Relaxed structures from a DFT study of Si2H6 adsorbed on Ir(111) precovered with 7.8 Si per nm²

They can include metastable forms and reference structures, such as a clean host or a free molecule. Learned potentials proposed many of the starting structures, and made any amorphous part.

A slab (H6Ir96Si10), relaxed in rev-vdW-DF2 with the first 64 atoms held:
112
Lattice="10.9144 0 0 -5.4572 9.4522 0 0 0 30" pbc="T T F"
Ir 1.364 0.788 6
Ir 4.093 0.788 6
Ir 6.822 0.788 6
Ir 9.55 0.788 6
Ir 0 3.151 6
Ir 2.729 3.151 6
Ir 5.457 3.151 6
Ir 8.186 3.151 6
Ir -1.364 5.514 6
Ir 1.364 5.514 6
Ir 4.093 5.514 6
Ir 6.822 5.514 6
Ir -2.729 7.877 6
Ir 0 7.877 6
Ir 2.729 7.877 6
Ir 5.457 7.877 6
Ir 0 0 8.228
Ir 2.729 0 8.228
Ir 5.457 0 8.228
Ir 8.186 0 8.228
Ir -1.364 2.363 8.228
Ir 1.364 2.363 8.228
Ir 4.093 2.363 8.228
Ir 6.822 2.363 8.228
Ir -2.729 4.726 8.228
Ir 0 4.726 8.228
Ir 2.729 4.726 8.228
Ir 5.457 4.726 8.228
Ir -4.093 7.089 8.228
Ir -1.364 7.089 8.228
Ir 1.364 7.089 8.228
Ir 4.093 7.089 8.228
Ir 0 1.575 10.456
Ir 2.729 1.575 10.456
Ir 5.457 1.575 10.456
Ir 8.186 1.575 10.456
Ir -1.364 3.938 10.456
Ir 1.364 3.938 10.456
Ir 4.093 3.938 10.456
Ir 6.822 3.938 10.456
Ir -2.729 6.301 10.456
Ir 0 6.301 10.456
Ir 2.729 6.301 10.456
Ir 5.457 6.301 10.456
Ir -4.093 8.665 10.456
Ir -1.364 8.665 10.456
Ir 1.364 8.665 10.456
Ir 4.093 8.665 10.456
Ir 1.364 0.788 12.684
Ir 4.093 0.788 12.684
Ir 6.822 0.788 12.684
Ir 9.55 0.788 12.684
Ir 0 3.151 12.684
Ir 2.729 3.151 12.684
Ir 5.457 3.151 12.684
Ir 8.186 3.151 12.684
Ir -1.364 5.514 12.684
Ir 1.364 5.514 12.684
Ir 4.093 5.514 12.684
Ir 6.822 5.514 12.684
Ir -2.729 7.877 12.684
Ir 0 7.877 12.684
Ir 2.729 7.877 12.684
Ir 5.457 7.877 12.684
Ir -1.351 2.349 14.9
Ir 4.105 2.349 14.9
Ir 1.373 2.363 14.889
Ir 6.83 2.363 14.887
Ir 0.001 4.724 14.892
Ir 2.728 4.714 14.897
Ir 5.458 4.725 14.892
Ir 8.186 4.714 14.899
Ir -4.084 7.089 14.89
Ir -1.352 7.074 14.9
Ir 1.372 7.089 14.887
Ir 4.106 7.075 14.899
Ir -2.73 9.441 14.899
Ir 2.728 9.44 14.898
Ir -5.456 9.451 14.892
Ir 0 9.451 14.889
Ir 0.039 1.562 17.131
Ir 5.496 1.563 17.127
Ir 1.352 3.932 17.133
Ir 6.809 3.931 17.131
Ir 0.038 6.29 17.13
Ir 5.496 6.289 17.13
Ir -4.105 8.657 17.133
Ir 1.351 8.658 17.129
Ir 2.711 1.572 17.171
Ir 8.166 1.568 17.166
Ir -1.325 3.926 17.183
Ir 4.133 3.926 17.184
Ir -2.747 6.295 17.174
Ir 2.709 6.297 17.159
Ir -1.323 8.652 17.176
Ir 4.132 8.652 17.185
Si -1.265 2.276 18.992
Si 4.211 2.278 18.997
Si 2.65 4.681 18.993
Si 8.103 4.662 18.999
Si -1.254 7.012 18.998
Si 4.195 6.999 18.992
Si -2.799 9.394 18.991
Si 2.642 9.392 18.997
H 1.49 2.533 20.799
H 5.365 8.765 20.928
Si 0.946 2.096 22.123
Si -4.859 9.226 22.173
H -3.564 8.492 22.296
H -0.338 2.821 22.365
H 1.924 2.488 23.183
H 5.193 8.873 23.343

A slab (H6Ir96Si10), relaxed in rev-vdW-DF2 with the first 64 atoms held:
112
Lattice="10.9144 0 0 -5.4572 9.4522 0 0 0 30" pbc="T T F"
Ir 1.364 0.788 6
Ir 4.093 0.788 6
Ir 6.822 0.788 6
Ir 9.55 0.788 6
Ir 0 3.151 6
Ir 2.729 3.151 6
Ir 5.457 3.151 6
Ir 8.186 3.151 6
Ir -1.364 5.514 6
Ir 1.364 5.514 6
Ir 4.093 5.514 6
Ir 6.822 5.514 6
Ir -2.729 7.877 6
Ir 0 7.877 6
Ir 2.729 7.877 6
Ir 5.457 7.877 6
Ir 0 0 8.228
Ir 2.729 0 8.228
Ir 5.457 0 8.228
Ir 8.186 0 8.228
Ir -1.364 2.363 8.228
Ir 1.364 2.363 8.228
Ir 4.093 2.363 8.228
Ir 6.822 2.363 8.228
Ir -2.729 4.726 8.228
Ir 0 4.726 8.228
Ir 2.729 4.726 8.228
Ir 5.457 4.726 8.228
Ir -4.093 7.089 8.228
Ir -1.364 7.089 8.228
Ir 1.364 7.089 8.228
Ir 4.093 7.089 8.228
Ir 0 1.575 10.456
Ir 2.729 1.575 10.456
Ir 5.457 1.575 10.456
Ir 8.186 1.575 10.456
Ir -1.364 3.938 10.456
Ir 1.364 3.938 10.456
Ir 4.093 3.938 10.456
Ir 6.822 3.938 10.456
Ir -2.729 6.301 10.456
Ir 0 6.301 10.456
Ir 2.729 6.301 10.456
Ir 5.457 6.301 10.456
Ir -4.093 8.665 10.456
Ir -1.364 8.665 10.456
Ir 1.364 8.665 10.456
Ir 4.093 8.665 10.456
Ir 1.364 0.788 12.684
Ir 4.093 0.788 12.684
Ir 6.822 0.788 12.684
Ir 9.55 0.788 12.684
Ir 0 3.151 12.684
Ir 2.729 3.151 12.684
Ir 5.457 3.151 12.684
Ir 8.186 3.151 12.684
Ir -1.364 5.514 12.684
Ir 1.364 5.514 12.684
Ir 4.093 5.514 12.684
Ir 6.822 5.514 12.684
Ir -2.729 7.877 12.684
Ir 0 7.877 12.684
Ir 2.729 7.877 12.684
Ir 5.457 7.877 12.684
Ir 0.001 -0.001 14.893
Ir -1.351 2.349 14.9
Ir 4.104 2.349 14.901
Ir 1.373 2.363 14.89
Ir 6.83 2.363 14.887
Ir 0.001 4.724 14.891
Ir 2.727 4.714 14.898
Ir 5.458 4.725 14.891
Ir 8.185 4.715 14.899
Ir -4.084 7.089 14.89
Ir -1.352 7.074 14.899
Ir 1.373 7.088 14.887
Ir 4.106 7.076 14.9
Ir -2.73 9.441 14.899
Ir 2.728 9.44 14.897
Ir 0 9.451 14.888
Ir 0.038 1.564 17.132
Ir 5.496 1.562 17.127
Ir 1.352 3.932 17.133
Ir 6.809 3.931 17.13
Ir 0.038 6.289 17.13
Ir 5.495 6.29 17.131
Ir -4.104 8.657 17.132
Ir 1.351 8.657 17.127
Ir 2.71 1.57 17.177
Ir 8.165 1.568 17.165
Ir -1.325 3.927 17.177
Ir 4.133 3.926 17.18
Ir -2.747 6.295 17.174
Ir 2.711 6.298 17.165
Ir -1.323 8.651 17.172
Ir 4.133 8.653 17.183
Si -1.273 2.285 18.988
Si 4.212 2.283 18.996
Si 2.651 4.678 18.992
Si 8.104 4.66 18.998
Si -1.255 7.012 18.997
Si 4.202 7.009 18.998
Si -2.796 9.38 18.994
Si 2.639 9.389 18.995
H -5.302 9.317 20.769
H 0.406 3.554 21.321
H 2.496 2.455 21.869
Si 0.018 0.466 22.132
Si 1.053 2.571 22.244
H 9.479 0.575 22.463
H -4.789 8.997 23.114
H 0.961 3.1 23.638

A slab (H6Ir96Si10), relaxed in rev-vdW-DF2 with the first 64 atoms held:
112
Lattice="10.9144 0 0 -5.4572 9.4522 0 0 0 30" pbc="T T F"
Ir 1.364 0.788 6
Ir 4.093 0.788 6
Ir 6.822 0.788 6
Ir 9.55 0.788 6
Ir 0 3.151 6
Ir 2.729 3.151 6
Ir 5.457 3.151 6
Ir 8.186 3.151 6
Ir -1.364 5.514 6
Ir 1.364 5.514 6
Ir 4.093 5.514 6
Ir 6.822 5.514 6
Ir -2.729 7.877 6
Ir 0 7.877 6
Ir 2.729 7.877 6
Ir 5.457 7.877 6
Ir 0 0 8.228
Ir 2.729 0 8.228
Ir 5.457 0 8.228
Ir 8.186 0 8.228
Ir -1.364 2.363 8.228
Ir 1.364 2.363 8.228
Ir 4.093 2.363 8.228
Ir 6.822 2.363 8.228
Ir -2.729 4.726 8.228
Ir 0 4.726 8.228
Ir 2.729 4.726 8.228
Ir 5.457 4.726 8.228
Ir -4.093 7.089 8.228
Ir -1.364 7.089 8.228
Ir 1.364 7.089 8.228
Ir 4.093 7.089 8.228
Ir 0 1.575 10.456
Ir 2.729 1.575 10.456
Ir 5.457 1.575 10.456
Ir 8.186 1.575 10.456
Ir -1.364 3.938 10.456
Ir 1.364 3.938 10.456
Ir 4.093 3.938 10.456
Ir 6.822 3.938 10.456
Ir -2.729 6.301 10.456
Ir 0 6.301 10.456
Ir 2.729 6.301 10.456
Ir 5.457 6.301 10.456
Ir -4.093 8.665 10.456
Ir -1.364 8.665 10.456
Ir 1.364 8.665 10.456
Ir 4.093 8.665 10.456
Ir 1.364 0.788 12.684
Ir 4.093 0.788 12.684
Ir 6.822 0.788 12.684
Ir 9.55 0.788 12.684
Ir 0 3.151 12.684
Ir 2.729 3.151 12.684
Ir 5.457 3.151 12.684
Ir 8.186 3.151 12.684
Ir -1.364 5.514 12.684
Ir 1.364 5.514 12.684
Ir 4.093 5.514 12.684
Ir 6.822 5.514 12.684
Ir -2.729 7.877 12.684
Ir 0 7.877 12.684
Ir 2.729 7.877 12.684
Ir 5.457 7.877 12.684
Ir -1.351 2.349 14.901
Ir 4.105 2.349 14.899
Ir 1.373 2.363 14.891
Ir 6.831 2.363 14.886
Ir 0.001 4.724 14.892
Ir 2.727 4.714 14.898
Ir 5.458 4.725 14.889
Ir 8.186 4.714 14.899
Ir -4.084 7.089 14.889
Ir -1.352 7.074 14.899
Ir 1.373 7.088 14.889
Ir 4.105 7.075 14.901
Ir -2.73 9.441 14.898
Ir 2.728 9.44 14.898
Ir -5.456 9.451 14.892
Ir 0.001 9.45 14.889
Ir 0.037 1.563 17.131
Ir 5.496 1.563 17.126
Ir 1.352 3.931 17.134
Ir 6.809 3.931 17.128
Ir 0.037 6.29 17.132
Ir 5.495 6.29 17.129
Ir -4.105 8.658 17.132
Ir 1.352 8.657 17.131
Ir 2.71 1.57 17.175
Ir 8.165 1.569 17.165
Ir -1.325 3.927 17.186
Ir 4.135 3.925 17.175
Ir -2.748 6.296 17.17
Ir 2.71 6.297 17.17
Ir -1.325 8.654 17.173
Ir 4.132 8.652 17.182
Si -1.268 2.274 18.994
Si 4.21 2.281 18.995
Si 2.663 4.664 18.989
Si 8.095 4.666 18.996
Si -1.26 7.022 18.992
Si 4.203 7.008 18.998
Si -2.808 9.387 18.997
Si 2.648 9.392 18.997
H 1.253 2.194 20.744
H 0.891 5.845 21.336
H -1.16 4.697 21.928
Si 1.371 2.768 22.121
Si 0.287 4.845 22.27
H 2.821 2.903 22.457
H 0.742 1.808 23.079
H 0.4 5.37 23.664

A slab (H6Ir96Si10), relaxed in rev-vdW-DF2 with the first 64 atoms held:
112
Lattice="10.9144 0 0 -5.4572 9.4522 0 0 0 30" pbc="T T F"
Ir 1.364 0.788 6
Ir 4.093 0.788 6
Ir 6.822 0.788 6
Ir 9.55 0.788 6
Ir 0 3.151 6
Ir 2.729 3.151 6
Ir 5.457 3.151 6
Ir 8.186 3.151 6
Ir -1.364 5.514 6
Ir 1.364 5.514 6
Ir 4.093 5.514 6
Ir 6.822 5.514 6
Ir -2.729 7.877 6
Ir 0 7.877 6
Ir 2.729 7.877 6
Ir 5.457 7.877 6
Ir 0 0 8.228
Ir 2.729 0 8.228
Ir 5.457 0 8.228
Ir 8.186 0 8.228
Ir -1.364 2.363 8.228
Ir 1.364 2.363 8.228
Ir 4.093 2.363 8.228
Ir 6.822 2.363 8.228
Ir -2.729 4.726 8.228
Ir 0 4.726 8.228
Ir 2.729 4.726 8.228
Ir 5.457 4.726 8.228
Ir -4.093 7.089 8.228
Ir -1.364 7.089 8.228
Ir 1.364 7.089 8.228
Ir 4.093 7.089 8.228
Ir 0 1.575 10.456
Ir 2.729 1.575 10.456
Ir 5.457 1.575 10.456
Ir 8.186 1.575 10.456
Ir -1.364 3.938 10.456
Ir 1.364 3.938 10.456
Ir 4.093 3.938 10.456
Ir 6.822 3.938 10.456
Ir -2.729 6.301 10.456
Ir 0 6.301 10.456
Ir 2.729 6.301 10.456
Ir 5.457 6.301 10.456
Ir -4.093 8.665 10.456
Ir -1.364 8.665 10.456
Ir 1.364 8.665 10.456
Ir 4.093 8.665 10.456
Ir 1.364 0.788 12.684
Ir 4.093 0.788 12.684
Ir 6.822 0.788 12.684
Ir 9.55 0.788 12.684
Ir 0 3.151 12.684
Ir 2.729 3.151 12.684
Ir 5.457 3.151 12.684
Ir 8.186 3.151 12.684
Ir -1.364 5.514 12.684
Ir 1.364 5.514 12.684
Ir 4.093 5.514 12.684
Ir 6.822 5.514 12.684
Ir -2.729 7.877 12.684
Ir 0 7.877 12.684
Ir 2.729 7.877 12.684
Ir 5.457 7.877 12.684
Ir -1.351 2.349 14.9
Ir 4.105 2.349 14.9
Ir 1.373 2.363 14.889
Ir 6.83 2.364 14.887
Ir 0.001 4.724 14.892
Ir 2.728 4.714 14.898
Ir 5.458 4.725 14.892
Ir 8.185 4.715 14.899
Ir -4.084 7.089 14.89
Ir -1.352 7.075 14.9
Ir 1.372 7.089 14.887
Ir 4.106 7.076 14.899
Ir -2.73 9.441 14.899
Ir 2.728 9.44 14.898
Ir -5.457 9.451 14.892
Ir 0 9.451 14.889
Ir 0.039 1.563 17.131
Ir 5.496 1.563 17.127
Ir 1.352 3.933 17.133
Ir 6.809 3.931 17.131
Ir 0.038 6.29 17.13
Ir 5.496 6.29 17.13
Ir -4.105 8.658 17.133
Ir 1.351 8.658 17.129
Ir 2.711 1.572 17.172
Ir 8.166 1.569 17.167
Ir -1.325 3.926 17.182
Ir 4.132 3.926 17.184
Ir -2.747 6.296 17.174
Ir 2.709 6.298 17.159
Ir -1.324 8.652 17.176
Ir 4.132 8.652 17.185
Si -1.265 2.277 18.992
Si 4.211 2.279 18.997
Si 2.649 4.681 18.993
Si 8.103 4.663 18.999
Si -1.254 7.012 18.998
Si 4.195 7 18.992
Si -2.8 9.394 18.991
Si 2.643 9.392 18.997
H 1.489 2.534 20.787
H 5.363 8.773 20.919
Si 0.946 2.102 22.113
Si -4.866 9.234 22.167
H -3.574 8.495 22.298
H -0.335 2.832 22.358
H 1.928 2.494 23.17
H 5.18 8.884 23.333

A slab (H6Ir96Si10), relaxed in rev-vdW-DF2 with the first 64 atoms held:
112
Lattice="10.9144 0 0 -5.4572 9.4522 0 0 0 30" pbc="T T F"
Ir 1.364 0.788 6
Ir 4.093 0.788 6
Ir 6.822 0.788 6
Ir 9.55 0.788 6
Ir 0 3.151 6
Ir 2.729 3.151 6
Ir 5.457 3.151 6
Ir 8.186 3.151 6
Ir -1.364 5.514 6
Ir 1.364 5.514 6
Ir 4.093 5.514 6
Ir 6.822 5.514 6
Ir -2.729 7.877 6
Ir 0 7.877 6
Ir 2.729 7.877 6
Ir 5.457 7.877 6
Ir 0 0 8.228
Ir 2.729 0 8.228
Ir 5.457 0 8.228
Ir 8.186 0 8.228
Ir -1.364 2.363 8.228
Ir 1.364 2.363 8.228
Ir 4.093 2.363 8.228
Ir 6.822 2.363 8.228
Ir -2.729 4.726 8.228
Ir 0 4.726 8.228
Ir 2.729 4.726 8.228
Ir 5.457 4.726 8.228
Ir -4.093 7.089 8.228
Ir -1.364 7.089 8.228
Ir 1.364 7.089 8.228
Ir 4.093 7.089 8.228
Ir 0 1.575 10.456
Ir 2.729 1.575 10.456
Ir 5.457 1.575 10.456
Ir 8.186 1.575 10.456
Ir -1.364 3.938 10.456
Ir 1.364 3.938 10.456
Ir 4.093 3.938 10.456
Ir 6.822 3.938 10.456
Ir -2.729 6.301 10.456
Ir 0 6.301 10.456
Ir 2.729 6.301 10.456
Ir 5.457 6.301 10.456
Ir -4.093 8.665 10.456
Ir -1.364 8.665 10.456
Ir 1.364 8.665 10.456
Ir 4.093 8.665 10.456
Ir 1.364 0.788 12.684
Ir 4.093 0.788 12.684
Ir 6.822 0.788 12.684
Ir 9.55 0.788 12.684
Ir 0 3.151 12.684
Ir 2.729 3.151 12.684
Ir 5.457 3.151 12.684
Ir 8.186 3.151 12.684
Ir -1.364 5.514 12.684
Ir 1.364 5.514 12.684
Ir 4.093 5.514 12.684
Ir 6.822 5.514 12.684
Ir -2.729 7.877 12.684
Ir 0 7.877 12.684
Ir 2.729 7.877 12.684
Ir 5.457 7.877 12.684
Ir -1.352 2.348 14.899
Ir 4.106 2.35 14.9
Ir 1.372 2.363 14.887
Ir 6.831 2.363 14.89
Ir 0 4.725 14.888
Ir 2.728 4.714 14.898
Ir 5.458 4.725 14.892
Ir 8.184 4.715 14.899
Ir -4.084 7.089 14.89
Ir -1.352 7.075 14.9
Ir 1.373 7.089 14.887
Ir 4.106 7.075 14.9
Ir -2.73 9.44 14.897
Ir 2.728 9.441 14.899
Ir -5.456 9.45 14.892
Ir 0.001 9.451 14.892
Ir 0.038 1.564 17.13
Ir 5.495 1.564 17.13
Ir 1.351 3.931 17.128
Ir 6.81 3.931 17.132
Ir 0.039 6.289 17.127
Ir 5.495 6.289 17.132
Ir -4.105 8.658 17.133
Ir 1.352 8.657 17.13
Ir 2.709 1.571 17.16
Ir 8.168 1.569 17.173
Ir -1.323 3.926 17.174
Ir 4.133 3.926 17.184
Ir -2.746 6.297 17.175
Ir 2.709 6.295 17.167
Ir -1.325 8.653 17.18
Ir 4.133 8.652 17.181
Si -1.255 2.288 18.997
Si 4.195 2.276 18.993
Si 2.641 4.664 18.994
Si 8.116 4.66 18.993
Si -1.244 7.011 18.995
Si 4.193 7.007 18.994
Si -2.806 9.404 18.993
Si 2.646 9.388 18.998
H -4.231 7.421 20.888
H 5.686 3.966 20.956
Si 5.489 4.761 22.209
Si 6.824 6.692 22.187
H 4.042 5.12 22.315
H -2.651 6.341 22.378
H 6.405 7.611 23.289
H 5.856 3.899 23.373
